Relaxed crystal structures

K3ScBi2 (Ibam), relaxed in r2SCAN+rVV10:
{"group": "Ibam", "cell": {"a": 8.359, "b": 16.008, "c": 7.332}, "sites": [["Sc", "4a", 0, 0, 0.25], ["K", "4b", 0.5, 0, 0.25], ["K", "8j", 0.2889, 0.3176, 0], ["Bi", "8j", 0.1955, 0.1011, 0]]}
